Relaxed structures: Fddd TiGe2(111) on P63/mmc Mo2GaC(0001)

4 cells of TiGe2(111) on 12 of Mo2GaC(0001), with [01-1] along [11-20]; the film is strained by +0.4% and −1.0% in the plane and +0.5% along its normal. The learned potential PET-MAD placed the film on the substrate, for up to three pairs of terminations. DFT then relaxed up to 6 Å on each side of the interface, with the rest of the substrate held and the rest of the film rigid, and the same atoms of each slab alone.

The interface (24 C, 24 Ga, 48 Ge, 48 Mo and 24 Ti atoms), relaxed in r2SCAN+rVV10:
168
Lattice="-6.0923 0 0 0 -15.8282 0 0 0 38.4" pbc="T T F"
Ga -6.09 -14.066 7.396
Ga -3.044 -14.066 7.396
Ga -4.566 -11.428 7.396
Ga -1.52 -11.428 7.396
Ga -6.09 -8.79 7.396
Ga -3.044 -8.79 7.396
Ga -4.566 -6.152 7.396
Ga -1.52 -6.152 7.396
Ga -6.09 -3.514 7.396
Ga -3.044 -3.514 7.396
Ga -4.566 -0.876 7.396
Ga -1.52 -0.876 7.396
Mo -4.567 -14.943 9.483
Mo -1.521 -14.943 9.483
Mo -6.09 -12.305 9.483
Mo -3.044 -12.305 9.483
Mo -4.567 -9.666 9.483
Mo -1.521 -9.666 9.483
Mo -6.09 -7.029 9.483
Mo -3.044 -7.029 9.483
Mo -4.567 -4.39 9.483
Mo -1.521 -4.39 9.483
Mo -6.09 -1.752 9.483
Mo -3.044 -1.752 9.483
C -3.046 -15.823 10.646
C 0 -15.823 10.646
C -4.569 -13.185 10.646
C -1.523 -13.185 10.646
C -3.046 -10.547 10.646
C 0 -10.547 10.646
C -4.569 -7.909 10.646
C -1.523 -7.909 10.646
C -3.046 -5.271 10.646
C 0 -5.271 10.646
C -4.569 -2.633 10.646
C -1.523 -2.633 10.646
Mo -6.09 -14.065 11.829
Mo -3.044 -14.065 11.829
Mo -4.567 -11.427 11.829
Mo -1.521 -11.427 11.829
Mo -6.09 -8.789 11.829
Mo -3.044 -8.789 11.829
Mo -4.567 -6.151 11.829
Mo -1.521 -6.151 11.829
Mo -6.09 -3.513 11.829
Mo -3.044 -3.513 11.829
Mo -4.567 -0.875 11.829
Mo -1.521 -0.875 11.829
Ga -4.569 -14.949 13.925
Ga -1.523 -14.949 13.925
Ga -3.046 -12.311 13.925
Ga 0 -12.311 13.925
Ga -4.569 -9.673 13.925
Ga -1.523 -9.673 13.925
Ga -3.046 -7.035 13.925
Ga 0 -7.035 13.925
Ga -4.569 -4.397 13.925
Ga -1.523 -4.397 13.925
Ga -3.046 -1.759 13.925
Ga 0 -1.759 13.925
Mo -6.081 -14.085 16.029
Mo -3.053 -14.079 16.008
Mo -4.546 -11.448 15.985
Mo -1.545 -11.437 15.988
Mo -6.086 -8.795 15.993
Mo -3.068 -8.807 16.013
Mo -4.554 -6.154 16.013
Mo -1.54 -6.16 16.013
Mo -6.082 -3.505 16.063
Mo -3.045 -3.502 16.064
Mo -4.534 -0.9 16.07
Mo -1.539 -0.88 16.059
C -1.506 -13.191 17.12
C -6.091 -10.548 17.141
C 0 -15.819 17.217
C -4.569 -13.197 17.191
C -3.059 -10.556 17.209
C -4.578 -7.934 17.193
C -1.527 -7.928 17.164
C -6.081 -5.324 17.161
C -3.056 -5.305 17.23
C -1.497 -2.643 17.235
C -3.049 -15.78 17.251
C -4.57 -2.666 17.271
Mo -3.022 -12.347 18.322
Mo -0.017 -12.262 18.308
Mo -1.51 -9.664 18.298
Mo -1.514 -4.45 18.344
Mo -4.559 -14.941 18.385
Mo -1.526 -14.875 18.372
Mo -4.619 -9.717 18.361
Mo -3.074 -7.107 18.382
Mo -6.09 -7.05 18.36
Mo -4.574 -4.46 18.409
Mo -3.016 -1.752 18.422
Mo -6.08 -1.719 18.376
Ge -4.551 -11.855 20.209
Ge -1.586 -8.067 20.263
Ge -2.907 -3.65 20.279
Ge -1.502 -0.652 20.272
Ge -0.142 -5.282 20.369
Ge -4.604 -8.288 20.507
Ge -4.579 -0.789 20.519
Ge -1.344 -12.673 20.585
Ti -3.274 -14.306 21.133
Ti -0.277 -10.235 21.104
Ti -3.309 -6.17 21.165
Ti -0.224 -2.645 21.203
Ti -0.308 -15.09 22.197
Ti -3.226 -11.173 22.21
Ti -0.215 -7.168 22.257
Ge -5.369 -12.774 22.487
Ge -2.36 -8.791 22.54
Ge -5.311 -4.789 22.613
Ti -3.391 -3.098 22.588
Ge -2.463 -0.767 22.598
Ge -5.222 -9.53 23.336
Ge -2.234 -13.479 23.382
Ge -2.199 -5.55 23.387
Ge -5.395 -1.559 23.454
Ge -4.332 -15.026 23.798
Ge -1.205 -11.096 23.803
Ge -4.26 -7.14 23.833
Ge -1.225 -3.201 23.841
Ge -4.313 -11.922 24.741
Ge -1.253 -7.985 24.756
Ge -1.263 -0.055 24.767
Ge -4.315 -4.037 24.891
Ti -0.236 -13.526 25.098
Ti -3.273 -9.582 25.122
Ti -0.234 -5.625 25.119
Ti -3.294 -1.668 25.139
Ti -3.235 -14.336 26.091
Ti -0.188 -10.379 26.091
Ti -3.235 -6.422 26.091
Ti -0.188 -2.465 26.091
Ge -2.237 -11.972 26.378
Ge -5.283 -8.015 26.378
Ge -2.237 -4.058 26.378
Ge -5.283 -0.101 26.378
Ge -5.24 -12.787 27.391
Ge -2.194 -8.83 27.391
Ge -5.24 -4.873 27.391
Ge -2.194 -0.916 27.391
Ge -1.233 -14.339 27.764
Ge -4.279 -10.382 27.764
Ge -1.233 -6.425 27.764
Ge -4.279 -2.468 27.764
Ge -4.199 -15.14 28.551
Ge -1.153 -11.183 28.551
Ge -4.199 -7.226 28.551
Ge -1.153 -3.269 28.551
Ti -3.216 -12.765 29.058
Ti -0.17 -8.808 29.058
Ti -3.216 -4.851 29.058
Ti -0.17 -0.894 29.058
Ti -0.118 -13.508 29.939
Ti -3.164 -9.55 29.939
Ti -0.118 -5.593 29.939
Ti -3.164 -1.636 29.939
Ge -2.008 -15.156 30.385
Ge -5.054 -11.199 30.385
Ge -2.008 -7.242 30.385
Ge -5.054 -3.285 30.385
Ge -4.571 -15.311 31.003
Ge -1.525 -11.354 31.003
Ge -4.571 -7.397 31.003
Ge -1.525 -3.44 31.003

The strained slab of Fddd TiGe2(111) alone (48 Ge and 24 Ti atoms), relaxed in r2SCAN+rVV10:
72
Lattice="-6.0923 0 0 0 -15.8282 0 0 0 24" pbc="T T F"
Ge -5.008 -12.757 6.579
Ge -1.962 -8.8 6.579
Ge -5.009 -4.843 6.579
Ge -1.963 -0.886 6.579
Ge -1.464 -12.886 7.18
Ge -4.51 -8.929 7.18
Ge -1.464 -4.972 7.18
Ge -4.51 -1.015 7.18
Ti -3.351 -14.519 7.677
Ti -0.305 -10.562 7.677
Ti -3.351 -6.605 7.677
Ti -0.305 -2.648 7.677
Ti -0.247 -15.234 8.548
Ti -3.293 -11.277 8.548
Ti -0.247 -7.32 8.548
Ti -3.293 -3.363 8.548
Ge -5.368 -12.869 9.025
Ge -2.322 -8.912 9.025
Ge -5.368 -4.955 9.025
Ge -2.322 -0.998 9.025
Ge -2.225 -13.627 9.826
Ge -5.271 -9.67 9.826
Ge -2.225 -5.713 9.825
Ge -5.271 -1.756 9.826
Ge -4.294 -15.216 10.21
Ge -1.248 -11.259 10.21
Ge -4.294 -7.302 10.21
Ge -1.248 -3.345 10.21
Ge -4.276 -12.057 11.206
Ge -1.23 -8.1 11.206
Ge -4.276 -4.143 11.206
Ge -1.23 -0.185 11.206
Ti -0.23 -13.653 11.516
Ti -3.276 -9.696 11.516
Ti -0.23 -5.739 11.516
Ti -3.276 -1.782 11.516
Ti -3.225 -14.484 12.498
Ti -0.179 -10.527 12.498
Ti -3.225 -6.57 12.498
Ti -0.179 -2.613 12.498
Ge -2.227 -12.121 12.786
Ge -5.273 -8.164 12.786
Ge -2.227 -4.207 12.786
Ge -5.273 -0.249 12.786
Ge -5.23 -12.936 13.799
Ge -2.184 -8.979 13.799
Ge -5.23 -5.021 13.799
Ge -2.184 -1.065 13.799
Ge -1.223 -14.488 14.171
Ge -4.269 -10.531 14.171
Ge -1.223 -6.574 14.171
Ge -4.269 -2.616 14.171
Ge -4.189 -15.289 14.959
Ge -1.143 -11.332 14.959
Ge -4.189 -7.375 14.959
Ge -1.143 -3.418 14.959
Ti -3.206 -12.913 15.465
Ti -0.16 -8.956 15.465
Ti -3.206 -4.999 15.465
Ti -0.16 -1.042 15.465
Ti -0.108 -13.656 16.346
Ti -3.154 -9.699 16.346
Ti -0.108 -5.742 16.346
Ti -3.154 -1.785 16.346
Ge -1.998 -15.304 16.792
Ge -5.045 -11.347 16.792
Ge -1.998 -7.39 16.792
Ge -5.045 -3.433 16.792
Ge -4.561 -15.459 17.411
Ge -1.515 -11.502 17.411
Ge -4.561 -7.545 17.411
Ge -1.515 -3.588 17.411
